Relaxed point defects in EuAu2In4 (Pnma)

Each is one defect in a periodic cell, named by the atoms that it adds and removes. Nearby atoms may have rearranged, and its site needn't be the most stable one. Unless it was free, the lattice is the bulk crystal's, which may come from another functional.

One Au vacancy (Au31Eu16In64), relaxed in r2SCAN:
111
Lattice="0 -9.2825 7.5735 0 -9.2825 -7.5735 18.5976 -18.5649 0" pbc="T T T"
In 17.954 -26.678 -6.446
Au 10.039 -19.712 -5.675
Au 0.747 -10.438 -5.685
In 15.065 -26.681 -5.613
In 15.088 -22.043 -5.618
In 3.458 -15.075 -5.032
In 3.477 -10.346 -4.984
In 8.663 -17.396 -4.824
Au 14.55 -24.356 -4.092
Au 14.586 -19.718 -4.09
Eu 11.949 -22.058 -4.033
Eu 11.973 -17.415 -4.04
In 1.251 -12.754 -3.922
In 1.48 -8.13 -3.796
In 17.359 -28.981 -3.687
In 17.363 -24.398 -3.686
Eu 6.638 -19.702 -3.534
Au 4.062 -17.414 -3.487
Eu 6.635 -15.088 -3.532
Au 4.04 -12.747 -3.466
In 9.933 -24.367 -2.726
In 9.955 -19.729 -2.744
In 9.953 -15.098 -2.742
In 15.117 -26.682 -2.534
In 15.151 -22.042 -2.531
In 3.506 -15.085 -1.96
In 3.546 -10.306 -2.027
Au 17.894 -31.312 -1.881
Au 17.876 -26.693 -1.925
Au 17.893 -22.077 -1.881
Au 8.564 -22.036 -1.899
Au 8.582 -17.413 -1.908
Au 8.564 -12.783 -1.903
In 12.803 -29.01 -1.828
In 12.802 -24.373 -1.827
In 12.821 -19.73 -1.835
In 12.819 -15.09 -1.834
In 5.717 -8.113 -1.362
In 5.829 -22.042 -1.248
In 5.847 -17.399 -1.219
In 5.829 -12.753 -1.25
In 0.681 -10.426 -1.067
In 0.681 -5.835 -1.067
In 0.645 -15.079 -1.035
Au 13.336 -31.337 -0.31
Eu 15.96 -28.999 -0.26
Au 13.326 -26.693 -0.299
Eu 15.959 -24.359 -0.262
Au 13.333 -22.05 -0.31
Au 13.331 -17.412 -0.308
Eu 15.946 -33.646 -0.242
Eu 15.948 -19.71 -0.237
In 8.052 -24.388 -0.114
In 8.047 -19.72 -0.123
In 8.05 -15.093 -0.125
In 8.054 -10.422 -0.115
In 10.524 -26.684 0.11
In 10.53 -22.043 0.126
In 10.532 -17.404 0.128
In 10.531 -12.762 0.121
Eu 2.622 -17.417 0.202
Eu 2.664 -12.76 0.236
Eu 2.663 -3.502 0.239
Au 5.247 -19.717 0.312
Au 5.25 -15.075 0.307
Au 5.262 -10.431 0.303
Eu 2.656 -8.13 0.322
Au 5.261 -5.797 0.31
In 17.955 -26.68 1.035
In 17.957 -31.327 1.051
In 17.955 -22.037 1.051
In 12.777 -29.019 1.26
In 12.777 -24.367 1.262
In 12.739 -19.731 1.256
In 12.741 -15.09 1.256
In 5.769 -22.044 1.83
In 5.768 -12.754 1.829
In 5.819 -8.118 1.796
Au 10.037 -24.364 1.901
Au 9.994 -19.716 1.92
In 5.637 -17.398 1.919
Au 0.754 -15.081 1.89
Au 9.997 -15.078 1.919
Au 0.723 -10.437 1.872
Au 0.724 -5.798 1.872
In 15.096 -26.682 1.95
In 15.087 -22.042 1.955
In 3.46 -10.465 2.538
In 3.482 -15.196 2.586
In 8.643 -22.061 2.734
In 8.594 -17.395 2.725
In 8.644 -12.73 2.732
Au 14.586 -24.36 3.486
Eu 11.949 -22.051 3.543
Au 14.547 -19.722 3.479
Eu 11.917 -17.413 3.541
In 1.25 -12.771 3.653
In 1.24 -8.122 3.687
In 17.383 -29.018 3.921
In 17.384 -24.36 3.92
Eu 6.665 -19.751 4.028
Eu 6.669 -15.037 4.025
Au 4.039 -12.795 4.105
In 9.932 -19.737 4.848
In 15.155 -26.682 5.046
In 15.152 -22.035 5.041
In 3.55 -15.222 5.55
In 3.508 -10.457 5.614
Au 17.883 -26.695 5.736
Au 8.517 -17.408 5.66
In 0.645 -10.469 6.537

One Eu vacancy (Au32Eu15In64, net moment 7 μB), relaxed in r2SCAN:
111
Lattice="0 -9.2825 7.5735 0 -9.2825 -7.5735 18.5976 -18.5649 0" pbc="T T T"
In 18.072 -26.685 -6.553
Au 10.023 -19.719 -5.677
In 5.769 -12.79 -5.726
In 15.139 -26.684 -5.608
In 15.082 -22.045 -5.62
Au 0.679 -10.501 -5.639
In 3.411 -10.34 -5.155
In 3.458 -15.065 -5.027
In 8.65 -17.398 -4.82
Au 14.564 -24.358 -4.083
Au 14.576 -19.724 -4.094
Eu 11.959 -17.414 -4.059
Eu 11.949 -22.056 -4.02
In 1.229 -8.121 -3.954
In 1.26 -12.767 -3.885
In 17.349 -29.012 -3.62
In 17.352 -24.361 -3.614
Eu 6.618 -19.703 -3.497
Au 4.056 -17.411 -3.547
Eu 6.621 -15.089 -3.498
Au 4.038 -12.781 -3.455
In 9.935 -24.383 -2.754
In 9.948 -19.719 -2.755
In 9.95 -15.108 -2.752
In 15.127 -26.682 -2.523
In 15.158 -22.028 -2.522
In 3.497 -10.452 -1.992
Au 17.874 -26.694 -1.861
Au 8.585 -22.05 -1.913
In 3.501 -19.593 -1.865
Au 8.54 -17.411 -1.9
In 3.503 -15.219 -1.87
Au 8.589 -12.772 -1.913
Au 17.913 -31.381 -1.847
In 12.798 -29.004 -1.83
In 12.799 -24.378 -1.83
Au 17.913 -22.003 -1.843
In 12.818 -19.717 -1.829
In 12.819 -15.102 -1.827
In 5.844 -22.054 -1.257
In 5.848 -12.742 -1.256
In 5.834 -8.115 -1.266
In 5.771 -17.399 -1.211
In 0.732 -15.229 -0.957
In 0.652 -10.449 -1.032
In 0.649 -5.81 -1.032
Au 13.336 -31.336 -0.322
Au 13.322 -26.693 -0.29
Au 13.333 -22.052 -0.322
Au 13.335 -17.412 -0.27
Eu 15.988 -33.657 -0.233
Eu 15.935 -28.998 -0.248
Eu 15.934 -24.36 -0.25
Eu 15.986 -19.703 -0.233
In 8.055 -24.369 -0.134
In 8.095 -19.728 -0.14
In 8.094 -15.085 -0.141
In 8.056 -10.443 -0.135
In 10.519 -26.685 0.119
In 10.537 -22.046 0.128
In 10.53 -17.404 0.124
In 10.539 -12.763 0.128
Eu 2.647 -12.785 0.21
Eu 2.647 -3.476 0.213
Au 5.321 -19.768 0.32
Au 5.319 -15.03 0.319
Au 5.249 -10.428 0.293
Eu 2.67 -8.13 0.252
Au 5.247 -5.802 0.295
In 17.946 -31.294 1.052
In 17.949 -26.679 1.056
In 17.943 -22.069 1.052
In 12.764 -29.025 1.256
In 12.762 -24.361 1.257
In 12.767 -19.741 1.26
In 12.77 -15.08 1.261
In 5.713 -17.4 1.797
In 5.767 -12.727 1.847
In 5.814 -8.118 1.805
Au 10.021 -24.361 1.899
Au 10.023 -19.721 1.914
Au 10.024 -15.074 1.912
Au 0.676 -15.023 1.932
Au 0.73 -10.427 1.891
Au 0.729 -5.807 1.891
In 15.093 -26.683 1.964
In 15.08 -22.04 1.953
In 3.41 -15.191 2.421
In 3.459 -10.471 2.546
In 8.639 -22.048 2.747
In 8.619 -17.395 2.722
In 8.638 -12.743 2.747
Au 14.574 -24.357 3.479
Au 14.56 -19.723 3.489
Eu 11.955 -17.413 3.52
Eu 11.949 -22.054 3.555
In 1.256 -12.76 3.688
In 1.241 -8.122 3.67
In 17.388 -29.021 3.943
In 17.386 -24.357 3.941
Eu 6.615 -19.711 4.003
Eu 6.615 -15.077 4.004
Au 4.026 -17.408 4.105
Au 4.033 -12.755 4.118
In 9.935 -19.724 4.821
In 15.101 -26.682 5.049
In 15.158 -22.053 5.051
In 3.495 -15.08 5.582
Au 17.832 -26.692 5.654
Au 8.562 -17.41 5.655
In 0.731 -10.314 6.616

One In vacancy (Au32Eu16In63), relaxed in r2SCAN:
111
Lattice="0 -9.2825 7.5735 0 -9.2825 -7.5735 18.5976 -18.5649 0" pbc="T T T"
In 18.02 -26.68 -6.191
Au 0.718 -10.549 -5.799
Au 10.019 -19.73 -5.66
In 15.067 -26.676 -5.609
In 15.084 -22.034 -5.629
In 3.469 -15.062 -5.023
In 3.389 -10.383 -5.013
In 8.662 -17.396 -4.818
Au 14.572 -24.336 -4.088
Au 14.572 -19.715 -4.094
Eu 11.947 -22.049 -4.021
Eu 11.972 -17.414 -4.046
In 1.23 -12.761 -3.934
In 17.418 -28.903 -3.715
In 17.415 -24.475 -3.712
Eu 6.653 -19.72 -3.542
Au 4.042 -17.411 -3.501
Eu 6.653 -15.072 -3.54
Au 4.021 -12.741 -3.458
In 9.938 -24.369 -2.749
In 9.959 -19.725 -2.738
In 9.96 -15.101 -2.733
In 15.045 -26.686 -2.554
In 15.171 -22.032 -2.54
In 3.529 -15.087 -1.958
In 3.494 -10.387 -1.964
Au 17.903 -31.297 -1.888
Au 17.899 -22.095 -1.897
Au 8.577 -22.043 -1.914
Au 8.574 -17.41 -1.903
Au 8.579 -12.776 -1.915
In 12.797 -29 -1.841
Au 17.744 -26.696 -1.821
In 12.792 -24.378 -1.839
In 12.834 -19.723 -1.83
In 12.833 -15.098 -1.829
In 5.828 -17.4 -1.267
In 5.839 -12.756 -1.251
In 5.838 -22.039 -1.249
In 5.851 -8.114 -1.209
In 0.66 -15.083 -1.096
In 0.654 -10.373 -1.092
In 0.652 -5.889 -1.088
Au 13.348 -31.33 -0.337
Eu 15.925 -28.979 -0.291
Au 13.3 -26.692 -0.28
Eu 15.919 -24.384 -0.304
Au 13.343 -22.057 -0.334
Au 13.334 -17.412 -0.294
Eu 16 -33.666 -0.218
Eu 16.004 -19.69 -0.203
In 8.063 -24.357 -0.121
In 8.054 -19.726 -0.132
In 8.054 -15.084 -0.129
In 8.064 -10.449 -0.122
In 10.509 -26.685 0.138
In 10.539 -22.039 0.122
In 10.536 -17.404 0.12
In 10.543 -12.764 0.118
Eu 2.604 -17.416 0.233
Eu 2.644 -12.763 0.236
Eu 2.646 -3.498 0.237
Au 5.243 -19.722 0.321
Au 5.246 -15.072 0.317
Au 5.259 -10.447 0.314
Eu 2.674 -8.129 0.327
Au 5.256 -5.782 0.316
In 17.926 -31.246 1.019
In 17.925 -22.124 1.012
In 17.947 -26.677 1.096
In 12.757 -29.03 1.253
In 12.76 -24.357 1.259
In 12.768 -19.747 1.253
In 12.77 -15.072 1.255
In 5.752 -22.021 1.849
In 5.803 -17.398 1.786
Au 0.726 -14.973 1.784
In 5.754 -12.777 1.846
In 5.81 -8.118 1.837
Au 10.02 -24.35 1.914
In 15.087 -22.058 1.942
Au 10.019 -19.72 1.898
Au 10.022 -15.075 1.897
Au 0.742 -10.414 1.874
Au 0.746 -5.818 1.878
In 15.085 -26.68 1.958
In 3.467 -10.476 2.548
In 3.395 -15.155 2.555
In 8.633 -22.032 2.73
In 8.643 -17.395 2.729
In 8.633 -12.764 2.732
Au 14.576 -24.363 3.486
Au 14.575 -19.744 3.474
Eu 11.925 -17.413 3.506
Eu 11.948 -22.056 3.554
In 1.234 -12.759 3.641
In 1.242 -8.121 3.726
In 17.37 -29.018 3.909
In 17.374 -24.358 3.91
Eu 6.632 -19.713 4.044
Eu 6.629 -15.079 4.044
Au 4.146 -17.41 4.078
Au 4.025 -12.799 4.114
In 9.939 -19.734 4.824
In 15.175 -22.042 5.031
In 15.15 -26.684 5.059
In 3.495 -15.146 5.609
In 3.531 -10.451 5.613
Au 8.574 -17.409 5.656
Au 17.869 -26.695 5.79
In 0.662 -10.467 6.469
